Relaxed crystal structures

CdMnO3 (R-3c), relaxed in r2SCAN+U:
{"group": "R-3c", "cell": {"a": 5.273, "c": 12.809}, "sites": [["Cd", "6a", 0, 0, 0.25], ["Mn", "6b", 0, 0, 0], ["O", "18e", 0.4162, 0, 0.25]]}

Mn3Ti2TcO9 (P3c1), relaxed in r2SCAN+U:
{"group": "P3c1", "cell": {"a": 5.222, "c": 13.767}, "sites": [["Mn", "2a", 0, 0, 0.29], ["Mn", "2b", "1/3", "2/3", 0.9658], ["Mn", "2c", "2/3", "1/3", 0.6277], ["Tc", "2a", 0, 0, 0.0095], ["Ti", "2b", "1/3", "2/3", 0.6832], ["Ti", "2c", "2/3", "1/3", 0.3479], ["O", "6d", 0.0553, 0.3473, 0.0834], ["O", "6d", 0.7189, 0.6716, 0.4145], ["O", "6d", 0.3909, 0.0093, 0.7489]]}

Mn3TiTc2O9 (Cc), relaxed in r2SCAN+U:
{"group": "Cc", "cell": {"a": 9.635, "b": 5.256, "c": 12.977, "beta": 92.31}, "sites": [["Mn", "4a", 0.6133, 0.0036, 0.0967], ["Mn", "4a", 0.2775, 0.0015, 0.4341], ["Mn", "4a", 0.9498, -0.005, 0.7695], ["Ti", "4a", 0.9864, 0.0019, 0.0078], ["Tc", "4a", 0.6585, 0.002, 0.3383], ["Tc", "4a", 0.3249, -0.0029, 0.6721], ["O", "4a", 0.9413, 0.1953, 0.1263], ["O", "4a", 0.6073, 0.2037, 0.4613], ["O", "4a", 0.2733, 0.1957, 0.7942], ["O", "4a", 0.9027, 0.6869, 0.0474], ["O", "4a", 0.5689, 0.6819, 0.3833], ["O", "4a", 0.2321, 0.6794, 0.713], ["O", "4a", 0.8376, 0.1156, 0.9169], ["O", "4a", 0.4999, 0.1227, 0.2502], ["O", "4a", 0.1676, 0.1181, 0.5808]]}

Mn2TiTcO6 (Pc), relaxed in r2SCAN+U:
{"group": "Pc", "cell": {"a": 5.483, "b": 5.238, "c": 7.61, "beta": 93.66}, "sites": [["Mn", "2a", 0.42, 0.0001, 0.29], ["Mn", "2a", 0.9079, 0.4976, 0.7844], ["Tc", "2a", 0.9828, -0.0012, 0.0008], ["Ti", "2a", 0.4738, 0.5037, 0.5136], ["O", "2a", 0.6885, 0.2046, 0.9295], ["O", "2a", 0.1928, 0.6947, 0.4315], ["O", "2a", 0.804, 0.68, 0.047], ["O", "2a", 0.3127, 0.1856, 0.5497], ["O", "2a", 0.0044, 0.1195, 0.2484], ["O", "2a", 0.5049, 0.6165, 0.7448]]}

CaPbMn2O6 (Pmc21), relaxed in r2SCAN+U:
{"group": "Pmc2_1", "cell": {"a": 7.632, "b": 5.367, "c": 5.393}, "sites": [["Ca", "2a", 0, 0.7412, 0.03], ["Pb", "2b", 0.5, 0.7526, 0.9647], ["Mn", "4c", 0.2425, 0.2511, -0.0093], ["O", "2a", 0, 0.8254, 0.4737], ["O", "2b", 0.5, 0.6873, 0.5048], ["O", "4c", 0.2077, 0.464, 0.2753], ["O", "4c", 0.2787, 0.0398, 0.7013]]}

Mn4TiTc3O12 (R3c), relaxed in r2SCAN+U:
{"group": "R3c", "cell": {"a": 10.527, "c": 13.724}, "sites": [["Mn", "6a", 0, 0, 0.291], ["Mn", "18b", 0.5007, 0.004, 0.2873], ["Ti", "6a", 0, 0, 0.01], ["Tc", "18b", 0.5003, -0.0007, 0.0042], ["O", "18b", 0.9753, 0.8311, 0.0783], ["O", "18b", 0.4713, 0.8257, 0.0796], ["O", "18b", 0.9749, 0.3278, 0.0794], ["O", "18b", 0.4738, 0.328, 0.08]]}

NaLaMn2O6 (Pmma), relaxed in r2SCAN+U:
{"group": "Pmma", "cell": {"a": 5.318, "b": 7.531, "c": 5.339}, "sites": [["Na", "2e", 0.25, 0, 0.2421], ["La", "2f", 0.25, 0.5, 0.2465], ["Mn", "4k", 0.25, 0.2353, 0.749], ["O", "2e", 0.25, 0, 0.6918], ["O", "2f", 0.25, 0.5, 0.785], ["O", "4g", 0, 0.2371, 0], ["O", "4h", 0, 0.281, 0.5]]}

Ca5La2Mn8O24 (Pm), relaxed in r2SCAN+U:
{"group": "Pm", "cell": {"a": 7.491, "b": 7.493, "c": 7.456, "beta": 90.12}, "sites": [["Ca", "1a", 0.512, 0, 0.518], ["La", "1a", 0.5168, 0, 0.0115], ["La", "1a", 0.0166, 0, 0.5117], ["Ca", "1b", 0.9989, 0.5, 0.992], ["Ca", "1b", 0.4961, 0.5, 0.4907], ["Ca", "1b", 0.4952, 0.5, 0.9958], ["Ca", "1b", 0.9911, 0.5, 0.493], ["Mn", "2c", 0.2539, 0.2521, 0.2519], ["Mn", "2c", 0.7607, 0.2518, 0.2514], ["Mn", "2c", 0.2546, 0.2522, 0.7588], ["Mn", "2c", 0.7599, 0.2527, 0.7588], ["O", "1a", 0.2822, 0, 0.2343], ["O", "1a", 0.7623, 0, 0.7151], ["O", "1a", 0.7288, 0, 0.2931], ["O", "1a", 0.2419, 0, 0.7824], ["O", "1b", 0.7407, 0.5, 0.7993], ["O", "1b", 0.2387, 0.5, 0.2978], ["O", "1b", 0.2841, 0.5, 0.7208], ["O", "1b", 0.7861, 0.5, 0.2191], ["O", "2c", 0.5077, 0.2333, 0.7845], ["O", "2c", 1.0078, 0.2394, 0.2941], ["O", "2c", 0.2866, 0.2156, 0.5063], ["O", "2c", 0.7826, 0.216, 1.0055], ["O", "2c", 0.5082, 0.2773, 0.2241], ["O", "2c", 0.0076, 0.279, 0.7204], ["O", "2c", 0.7294, 0.2866, 0.5058], ["O", "2c", 0.2373, 0.2955, 0.006]]}

SrCa3Mn4O12 (Pmc21), relaxed in r2SCAN:
{"group": "Pmc2_1", "cell": {"a": 14.939, "b": 5.283, "c": 5.284}, "sites": [["Sr", "2a", 0, 0.7472, 0.0105], ["Ca", "4c", 0.2511, 0.754, 0.9692], ["Ca", "2b", 0.5, 0.7432, 0.0356], ["Mn", "4c", 0.1289, 0.2523, -0.0037], ["Mn", "4c", 0.3764, 0.2488, 0.0001], ["O", "2a", 0, 0.7874, 0.4981], ["O", "4c", 0.2528, 0.6876, 0.5081], ["O", "2b", 0.5, 0.8182, 0.4887], ["O", "4c", 0.1175, 0.4765, 0.2711], ["O", "4c", 0.143, 0.0244, 0.7235], ["O", "4c", 0.3932, 0.463, 0.286], ["O", "4c", 0.3589, 0.037, 0.7131]]}

SrCa3Mn4O12 (Pmc21), relaxed in r2SCAN+U:
{"group": "Pmc2_1", "cell": {"a": 14.97, "b": 5.292, "c": 5.295}, "sites": [["Sr", "2a", 0, 0.7468, 0.0124], ["Ca", "4c", 0.2511, 0.7544, 0.9675], ["Ca", "2b", 0.5, 0.7429, 0.0366], ["Mn", "4c", 0.1289, 0.2522, -0.0037], ["Mn", "4c", 0.3764, 0.2488, -0.0001], ["O", "2a", 0, 0.7891, 0.4981], ["O", "4c", 0.2528, 0.6854, 0.5093], ["O", "2b", 0.5, 0.8203, 0.4873], ["O", "4c", 0.1171, 0.4745, 0.2732], ["O", "4c", 0.1437, 0.0264, 0.7217], ["O", "4c", 0.3938, 0.4621, 0.2867], ["O", "4c", 0.3584, 0.0379, 0.7122]]}

Sr3Ca5Mn8O24 (Pm), relaxed in r2SCAN:
{"group": "Pm", "cell": {"a": 5.305, "b": 14.982, "c": 5.292, "beta": 90.01}, "sites": [["Sr", "1a", 0.747, 0, 0.01], ["Sr", "1a", 0.2524, 0, 0.5106], ["Sr", "1b", 0.7456, 0.5, 0.0175], ["Ca", "1b", 0.2541, 0.5, 0.5279], ["Ca", "2c", 0.7532, 0.2495, 0.9727], ["Ca", "2c", 0.2478, 0.2514, 0.4746], ["Mn", "2c", 0.2519, 0.128, 0.9974], ["Mn", "2c", 0.7484, 0.128, 0.4963], ["Mn", "2c", 0.2494, 0.3745, 0.9996], ["Mn", "2c", 0.7493, 0.3744, 0.4987], ["O", "1a", 0.7878, 0, 0.501], ["O", "1a", 0.2125, 0, 0.9959], ["O", "2c", 0.6907, 0.2512, 0.5014], ["O", "2c", 0.3095, 0.2514, 0.0127], ["O", "1b", 0.8105, 0.5, 0.5027], ["O", "1b", 0.2057, 0.5, 0.9852], ["O", "2c", 0.4784, 0.1162, 0.2701], ["O", "2c", 0.5226, 0.1181, 0.7705], ["O", "2c", 0.0234, 0.143, 0.7254], ["O", "2c", 0.9773, 0.1412, 0.2252], ["O", "2c", 0.4632, 0.3905, 0.2846], ["O", "2c", 0.5245, 0.3851, 0.7748], ["O", "2c", 0.0281, 0.3584, 0.7198], ["O", "2c", 0.9675, 0.3588, 0.2186]]}

Sr3Ca5Mn8O24 (Pmc21), relaxed in r2SCAN:
{"group": "Pmc2_1", "cell": {"a": 29.954, "b": 5.293, "c": 5.299}, "sites": [["Sr", "2a", 0, 0.7496, 0.004], ["Sr", "4c", 0.1269, 0.7512, 1.0013], ["Ca", "4c", 0.2527, 0.7459, 0.0386], ["Ca", "4c", 0.3766, 0.7566, 0.9715], ["Ca", "2b", 0.5, 0.7437, 0.0441], ["Mn", "4c", 0.064, 0.251, 0.0047], ["Mn", "4c", 0.192, 0.2463, 0.0113], ["Mn", "4c", 0.3153, 0.2515, 0.0072], ["Mn", "4c", 0.4384, 0.25, 0.0078], ["O", "2a", 0, 0.7678, 0.5046], ["O", "4c", 0.1279, 0.7235, 0.5069], ["O", "4c", 0.2537, 0.8111, 0.4989], ["O", "4c", 0.3769, 0.6809, 0.5192], ["O", "2b", 0.5, 0.8197, 0.4962], ["O", "4c", 0.0612, 0.5027, 0.2519], ["O", "4c", 0.0664, -0.0019, 0.7564], ["O", "4c", 0.1982, 0.4727, 0.2862], ["O", "4c", 0.1868, 0.0266, 0.7327], ["O", "4c", 0.3065, 0.4633, 0.2941], ["O", "4c", 0.3236, 0.0366, 0.722], ["O", "4c", 0.4473, 0.4644, 0.2927], ["O", "4c", 0.4294, 0.0356, 0.7228]]}

Sr3Ca5Mn8O24 (Pmc21), relaxed in r2SCAN+U:
{"group": "Pmc2_1", "cell": {"a": 30.008, "b": 5.304, "c": 5.31}, "sites": [["Sr", "2a", 0, 0.7494, 0.004], ["Sr", "4c", 0.1267, 0.7514, 0.0012], ["Ca", "4c", 0.2526, 0.7456, 0.0411], ["Ca", "4c", 0.3766, 0.7569, 0.9715], ["Ca", "2b", 0.5, 0.7435, 0.0463], ["Mn", "4c", 0.0639, 0.251, 0.0049], ["Mn", "4c", 0.192, 0.2463, 0.0121], ["Mn", "4c", 0.3153, 0.2515, 0.0084], ["Mn", "4c", 0.4384, 0.25, 0.0089], ["O", "2a", 0, 0.7701, 0.5048], ["O", "4c", 0.1278, 0.7214, 0.5075], ["O", "4c", 0.2537, 0.8135, 0.4985], ["O", "4c", 0.3768, 0.6788, 0.5216], ["O", "2b", 0.5, 0.8217, 0.496], ["O", "4c", 0.0608, 0.5031, 0.2517], ["O", "4c", 0.0666, 0.9978, 0.7569], ["O", "4c", 0.1985, 0.4709, 0.2888], ["O", "4c", 0.1865, 0.0285, 0.7315], ["O", "4c", 0.3062, 0.4624, 0.2958], ["O", "4c", 0.3239, 0.0375, 0.7222], ["O", "4c", 0.4476, 0.4634, 0.2947], ["O", "4c", 0.4292, 0.0366, 0.723]]}
